Relaxed structures from a DFT study of MoOCl4 adsorbed on Mo(110) precovered with 3.6 C2H5 per nm²

They can include metastable forms and reference structures, such as a clean host or a free molecule. Learned potentials proposed many of the starting structures, and made any amorphous part.

A slab (C8Cl4H20Mo65O), relaxed in rev-vdW-DF2 with the first 32 atoms held:
98
Lattice="10.9074 0 0 -3.6358 10.2836 0 0 0 25" pbc="T T F"
Mo 0 0 6
Mo 2.727 0 6
Mo 5.454 0 6
Mo 8.181 0 6
Mo -0.909 2.571 6
Mo 1.818 2.571 6
Mo 4.545 2.571 6
Mo 7.272 2.571 6
Mo -1.818 5.142 6
Mo 0.909 5.142 6
Mo 3.636 5.142 6
Mo 6.363 5.142 6
Mo -2.727 7.713 6
Mo 0 7.713 6
Mo 2.727 7.713 6
Mo 5.454 7.713 6
Mo 0.909 1.285 8.226
Mo 3.636 1.285 8.226
Mo 6.363 1.285 8.226
Mo 9.089 1.285 8.226
Mo 0 3.856 8.226
Mo 2.727 3.856 8.226
Mo 5.454 3.856 8.226
Mo 8.181 3.856 8.226
Mo -0.909 6.427 8.226
Mo 1.818 6.427 8.226
Mo 4.545 6.427 8.226
Mo 7.272 6.427 8.226
Mo -1.818 8.998 8.226
Mo 0.909 8.998 8.226
Mo 3.636 8.998 8.226
Mo 6.363 8.998 8.226
Mo 7.299 2.564 10.436
Mo 6.366 5.103 10.417
Mo -0.886 10.282 10.442
Mo 1.819 2.561 10.457
Mo 4.566 2.558 10.46
Mo 9.983 2.576 10.483
Mo 0.889 5.161 10.47
Mo 3.622 5.155 10.46
Mo 9.077 5.15 10.496
Mo -2.73 7.719 10.472
Mo -0.001 7.712 10.483
Mo 2.723 7.723 10.462
Mo 5.436 7.716 10.456
Mo -3.625 10.282 10.486
Mo 1.827 10.279 10.47
Mo 4.554 10.259 10.473
Mo 2.73 3.86 12.55
Mo 7.194 6.403 12.533
Mo 6.401 1.221 12.595
Mo 0.933 1.303 12.599
Mo 5.515 3.742 12.575
Mo 0.121 3.831 12.617
Mo 4.518 6.46 12.57
Mo 0.943 9.015 12.624
Mo 3.615 1.351 12.658
Mo 9.118 1.365 12.657
Mo 1.752 6.398 12.729
Mo 3.663 8.99 12.707
Mo -1.747 9.065 12.675
Mo 6.448 9.08 12.727
Mo 8.17 3.768 12.777
Mo -0.958 6.433 12.753
O 8.446 5.512 13.93
C 3.925 3.08 14.352
C 2.494 9.873 14.42
C 0.424 5.552 14.465
H 4.915 3.541 14.641
H 2.553 6.397 14.608
H 4.333 8.568 14.602
H 6.127 0.689 14.671
H 3.723 0.834 14.665
H 9.163 1.581 14.737
C 8.871 2.678 14.686
H 3.176 3.859 14.676
H 0.382 4.436 14.659
Mo 7.979 7.462 14.67
H 1.487 9.516 14.744
Cl 5.702 6.238 14.835
H -1.114 3.169 15.04
H -0.49 5.949 14.959
Cl -0.951 8.851 15.04
C 3.704 1.832 15.207
C 1.617 6.121 15.228
C 3.565 9.163 15.224
Cl 6.805 9.526 15.214
H 6.842 2.408 15.507
H 2.722 1.846 15.699
C 7.795 2.895 15.762
H 1.332 7.036 15.764
H 4.201 9.854 15.789
H 7.598 3.968 15.909
H 2.042 5.397 15.941
H 3.154 8.397 15.896
H 4.494 1.706 15.966
H 8.133 2.494 16.735
Cl 8.338 6.647 16.904

A slab (C8Cl4H20Mo65O), relaxed in rev-vdW-DF2 with the first 32 atoms held:
98
Lattice="10.9074 0 0 -3.6358 10.2836 0 0 0 25" pbc="T T F"
Mo 0 0 6
Mo 2.727 0 6
Mo 5.454 0 6
Mo 8.181 0 6
Mo -0.909 2.571 6
Mo 1.818 2.571 6
Mo 4.545 2.571 6
Mo 7.272 2.571 6
Mo -1.818 5.142 6
Mo 0.909 5.142 6
Mo 3.636 5.142 6
Mo 6.363 5.142 6
Mo -2.727 7.713 6
Mo 0 7.713 6
Mo 2.727 7.713 6
Mo 5.454 7.713 6
Mo 0.909 1.285 8.226
Mo 3.636 1.285 8.226
Mo 6.363 1.285 8.226
Mo 9.089 1.285 8.226
Mo 0 3.856 8.226
Mo 2.727 3.856 8.226
Mo 5.454 3.856 8.226
Mo 8.181 3.856 8.226
Mo -0.909 6.427 8.226
Mo 1.818 6.427 8.226
Mo 4.545 6.427 8.226
Mo 7.272 6.427 8.226
Mo -1.818 8.998 8.226
Mo 0.909 8.998 8.226
Mo 3.636 8.998 8.226
Mo 6.363 8.998 8.226
Mo 2.747 0 10.443
Mo 7.304 2.562 10.441
Mo 6.369 5.103 10.417
Mo 1.816 2.562 10.459
Mo 4.563 2.559 10.456
Mo 9.982 2.576 10.484
Mo 0.89 5.162 10.465
Mo 3.623 5.154 10.458
Mo 9.077 5.154 10.492
Mo 0.001 7.714 10.481
Mo 2.725 7.724 10.462
Mo 5.437 7.714 10.456
Mo 8.177 7.718 10.472
Mo -3.626 10.282 10.488
Mo 1.825 10.279 10.47
Mo 4.555 10.26 10.477
Mo 2.735 3.856 12.548
Mo 7.193 6.393 12.537
Mo 6.385 1.216 12.577
Mo 0.921 1.311 12.605
Mo 5.506 3.742 12.57
Mo 0.116 3.842 12.614
Mo 4.519 6.458 12.571
Mo 0.938 9.011 12.63
Mo 3.609 1.349 12.656
Mo 9.128 1.353 12.672
Mo -0.968 6.439 12.749
Mo 1.756 6.396 12.722
Mo 3.658 8.988 12.708
Mo -1.751 9.066 12.67
Mo 6.448 9.074 12.723
Mo 8.173 3.756 12.788
O 8.448 5.499 13.935
C 3.93 3.079 14.351
C 0.429 5.549 14.431
C 2.509 9.887 14.431
H 4.928 3.534 14.632
H 0.347 4.437 14.63
H 2.557 6.381 14.6
H 4.326 8.545 14.594
H 6.164 0.703 14.685
H 3.723 0.834 14.665
H 8.569 1.381 14.716
C 8.59 2.515 14.705
H 3.189 3.859 14.684
Mo 7.983 7.465 14.667
Cl 5.712 6.239 14.834
H 1.499 9.548 14.757
H -0.484 5.974 14.91
H 7.544 2.755 15
Cl -0.93 8.844 15.029
C 3.716 1.831 15.208
C 1.617 6.098 15.213
C 3.567 9.145 15.224
Cl 6.819 9.544 15.204
H -0.326 2.688 15.598
H 2.741 1.848 15.714
C 9.535 2.955 15.822
H 1.334 7.003 15.766
H 4.218 9.809 15.805
H 2.034 5.357 15.914
H 3.139 8.378 15.883
H 4.516 1.702 15.956
H 9.462 4.037 16.001
H 9.274 2.453 16.771
Cl 8.34 6.657 16.903

A slab (C8Cl4H20Mo65O), relaxed in rev-vdW-DF2 with the first 32 atoms held:
98
Lattice="10.9074 0 0 -3.6358 10.2836 0 0 0 25" pbc="T T F"
Mo 0 0 6
Mo 2.727 0 6
Mo 5.454 0 6
Mo 8.181 0 6
Mo -0.909 2.571 6
Mo 1.818 2.571 6
Mo 4.545 2.571 6
Mo 7.272 2.571 6
Mo -1.818 5.142 6
Mo 0.909 5.142 6
Mo 3.636 5.142 6
Mo 6.363 5.142 6
Mo -2.727 7.713 6
Mo 0 7.713 6
Mo 2.727 7.713 6
Mo 5.454 7.713 6
Mo 0.909 1.285 8.226
Mo 3.636 1.285 8.226
Mo 6.363 1.285 8.226
Mo 9.089 1.285 8.226
Mo 0 3.856 8.226
Mo 2.727 3.856 8.226
Mo 5.454 3.856 8.226
Mo 8.181 3.856 8.226
Mo -0.909 6.427 8.226
Mo 1.818 6.427 8.226
Mo 4.545 6.427 8.226
Mo 7.272 6.427 8.226
Mo -1.818 8.998 8.226
Mo 0.909 8.998 8.226
Mo 3.636 8.998 8.226
Mo 6.363 8.998 8.226
Mo 7.302 2.561 10.444
Mo 6.367 5.101 10.421
Mo 5.445 7.71 10.444
Mo -0.891 10.279 10.447
Mo 5.455 0.002 10.467
Mo 1.818 2.561 10.46
Mo 4.562 2.559 10.457
Mo 9.983 2.577 10.487
Mo 0.891 5.161 10.466
Mo 3.624 5.157 10.461
Mo 9.076 5.154 10.491
Mo -0.003 7.714 10.482
Mo 2.728 7.72 10.452
Mo 8.176 7.721 10.477
Mo -3.625 10.28 10.493
Mo 4.559 10.259 10.472
Mo 7.192 6.401 12.531
Mo 6.381 1.208 12.585
Mo 0.923 1.308 12.604
Mo 5.512 3.739 12.572
Mo 0.117 3.847 12.617
Mo 2.735 3.856 12.551
Mo 4.51 6.487 12.583
Mo 0.956 9.026 12.617
Mo 3.669 8.988 12.647
Mo 3.603 1.348 12.668
Mo 9.131 1.351 12.678
Mo 1.758 6.408 12.724
Mo -1.753 9.064 12.701
Mo 6.401 9.062 12.745
Mo 8.179 3.759 12.787
Mo -0.974 6.444 12.753
O 8.443 5.503 13.936
C 3.925 3.067 14.356
C 0.439 5.578 14.435
C 2.537 9.827 14.422
H 6.063 0.666 14.596
H 4.924 3.521 14.635
H 0.361 4.471 14.647
H 2.557 6.453 14.587
H 1.468 9.475 14.588
H 3.727 0.817 14.664
H 8.561 1.382 14.719
C 8.602 2.515 14.702
H 3.184 3.846 14.691
Mo 7.928 7.442 14.69
Cl 5.676 6.186 14.822
H -0.48 6.012 14.899
H 7.56 2.771 14.999
Cl -1.075 8.9 15.095
C 3.715 1.816 15.208
C 1.623 6.148 15.207
Cl 6.629 9.428 15.223
H 3.766 8.32 15.492
H -0.306 2.681 15.578
H 2.74 1.828 15.714
C 3.299 9.304 15.661
C 9.557 2.946 15.814
H 1.34 7.055 15.757
H 2.062 5.417 15.904
H 4.106 9.991 15.941
H 4.517 1.687 15.954
H -1.422 4.028 16.001
H 2.621 9.207 16.526
H 9.305 2.438 16.761
Cl 8.283 6.599 16.911

A slab (C8Cl4H20Mo65O), relaxed in rev-vdW-DF2 with the first 32 atoms held:
98
Lattice="10.9074 0 0 -3.6358 10.2836 0 0 0 25" pbc="T T F"
Mo 0 0 6
Mo 2.727 0 6
Mo 5.454 0 6
Mo 8.181 0 6
Mo -0.909 2.571 6
Mo 1.818 2.571 6
Mo 4.545 2.571 6
Mo 7.272 2.571 6
Mo -1.818 5.142 6
Mo 0.909 5.142 6
Mo 3.636 5.142 6
Mo 6.363 5.142 6
Mo -2.727 7.713 6
Mo 0 7.713 6
Mo 2.727 7.713 6
Mo 5.454 7.713 6
Mo 0.909 1.285 8.226
Mo 3.636 1.285 8.226
Mo 6.363 1.285 8.226
Mo 9.089 1.285 8.226
Mo 0 3.856 8.226
Mo 2.727 3.856 8.226
Mo 5.454 3.856 8.226
Mo 8.181 3.856 8.226
Mo -0.909 6.427 8.226
Mo 1.818 6.427 8.226
Mo 4.545 6.427 8.226
Mo 7.272 6.427 8.226
Mo -1.818 8.998 8.226
Mo 0.909 8.998 8.226
Mo 3.636 8.998 8.226
Mo 6.363 8.998 8.226
Mo 0.894 5.132 10.427
Mo -1.815 5.172 10.446
Mo 1.814 10.257 10.395
Mo 1.823 2.558 10.471
Mo 4.556 2.555 10.473
Mo 7.295 2.584 10.451
Mo 9.991 2.572 10.49
Mo 3.658 5.144 10.464
Mo 6.379 5.133 10.466
Mo -0.01 7.713 10.474
Mo 2.742 7.692 10.462
Mo 5.463 7.706 10.485
Mo 8.162 7.729 10.495
Mo -3.633 10.274 10.497
Mo -0.921 10.275 10.463
Mo 4.549 10.27 10.472
Mo 6.415 1.186 12.611
Mo 3.72 1.281 12.612
Mo -0.045 3.9 12.568
Mo 2.662 3.851 12.611
Mo -0.817 6.403 12.592
Mo 1.87 6.405 12.605
Mo 7.263 6.463 12.605
Mo 0.862 9.008 12.579
Mo 3.642 8.98 12.608
Mo 0.97 1.322 12.697
Mo 9.134 1.364 12.681
Mo 5.5 3.773 12.687
Mo 8.187 3.925 12.735
Mo 4.501 6.366 12.717
Mo -1.748 9.011 12.734
Mo 6.37 9.001 12.698
O 3.997 2.911 13.797
C 1.17 3.082 14.384
H 5.214 5.629 14.505
C 7.408 8.113 14.461
H 5.569 9.419 14.532
H 1.31 0.8 14.642
C 3.228 6.702 14.597
C -0.363 8.609 14.609
H 0.739 8.876 14.626
H 0.229 3.584 14.746
H 1.972 3.812 14.672
H -0.349 6.354 14.747
H 7.442 7.033 14.745
Mo 6.941 2.363 14.754
H 2.203 6.275 14.782
H -2.526 8.522 14.785
Cl 2.918 10.15 14.868
H 3.232 7.702 15.044
Cl 7.801 4.633 15.111
Cl 9.192 1.702 15.18
C 1.437 1.809 15.185
C 4.295 5.819 15.201
C 6.303 8.83 15.202
H -0.755 9.426 15.247
C -0.476 7.282 15.375
H 2.477 1.788 15.541
H 3.975 4.8 15.452
H 5.636 8.149 15.744
H -1.437 7.175 15.896
H 6.677 9.607 15.881
H 0.747 1.708 16.035
H 4.787 6.271 16.075
H 0.324 7.176 16.13
Cl 5.412 2.593 16.527

A slab (C8H20Mo64), relaxed in rev-vdW-DF2 with the first 32 atoms held:
92
Lattice="10.9074 0 0 -3.6358 10.2836 0 0 0 25" pbc="T T F"
Mo 0 0 6
Mo 2.727 0 6
Mo 5.454 0 6
Mo 8.181 0 6
Mo -0.909 2.571 6
Mo 1.818 2.571 6
Mo 4.545 2.571 6
Mo 7.272 2.571 6
Mo -1.818 5.142 6
Mo 0.909 5.142 6
Mo 3.636 5.142 6
Mo 6.363 5.142 6
Mo -2.727 7.713 6
Mo 0 7.713 6
Mo 2.727 7.713 6
Mo 5.454 7.713 6
Mo 0.909 1.285 8.226
Mo 3.636 1.285 8.226
Mo 6.363 1.285 8.226
Mo 9.089 1.285 8.226
Mo 0 3.856 8.226
Mo 2.727 3.856 8.226
Mo 5.454 3.856 8.226
Mo 8.181 3.856 8.226
Mo -0.909 6.427 8.226
Mo 1.818 6.427 8.226
Mo 4.545 6.427 8.226
Mo 7.272 6.427 8.226
Mo -1.818 8.998 8.226
Mo 0.909 8.998 8.226
Mo 3.636 8.998 8.226
Mo 6.363 8.998 8.226
Mo 6.379 5.14 10.447
Mo -0.904 10.267 10.45
Mo 5.449 0 10.473
Mo 1.825 2.57 10.466
Mo 4.553 2.567 10.461
Mo 7.281 2.588 10.456
Mo 9.997 2.571 10.464
Mo -1.808 5.135 10.492
Mo 0.901 5.146 10.46
Mo 3.637 5.152 10.471
Mo -2.722 7.706 10.452
Mo 0.003 7.7 10.478
Mo 2.725 7.719 10.471
Mo 5.452 7.709 10.46
Mo 4.535 10.267 10.455
Mo 7.266 10.281 10.455
Mo 0.946 1.249 12.585
Mo 6.371 1.238 12.599
Mo 9.127 1.298 12.605
Mo 5.482 3.778 12.636
Mo 2.681 3.867 12.587
Mo 4.557 6.403 12.553
Mo 7.285 6.428 12.598
Mo -0.954 6.501 12.627
Mo -1.781 9.021 12.619
Mo 6.4 9.018 12.572
Mo 0.909 9.065 12.612
Mo 3.577 1.368 12.724
Mo -0.002 3.801 12.679
Mo 8.159 3.837 12.657
Mo 1.814 6.383 12.7
Mo 3.665 8.989 12.683
C 9.233 2.885 14.443
C 3.868 3.051 14.385
C 0.298 5.802 14.436
C 2.515 9.861 14.398
H 6.123 0.683 14.65
H 9.206 1.747 14.606
H 2.433 6.612 14.641
H 4.36 8.566 14.608
H 3.671 0.783 14.693
H -0.575 3.061 14.661
H 4.854 3.555 14.656
H 3.095 3.807 14.716
H -0.662 6.335 14.731
H 1.493 9.485 14.705
H 0.166 4.761 14.794
C 3.702 1.793 15.239
C 1.455 6.417 15.22
C 3.605 9.187 15.223
H 7.387 3.168 15.582
C 8.446 3.463 15.636
H 8.478 4.564 15.641
H 1.175 7.392 15.642
H 4.242 9.918 15.74
H 2.75 1.808 15.789
H 4.539 1.663 15.944
H 3.209 8.457 15.943
H 1.804 5.748 16.024
H 8.852 3.106 16.601
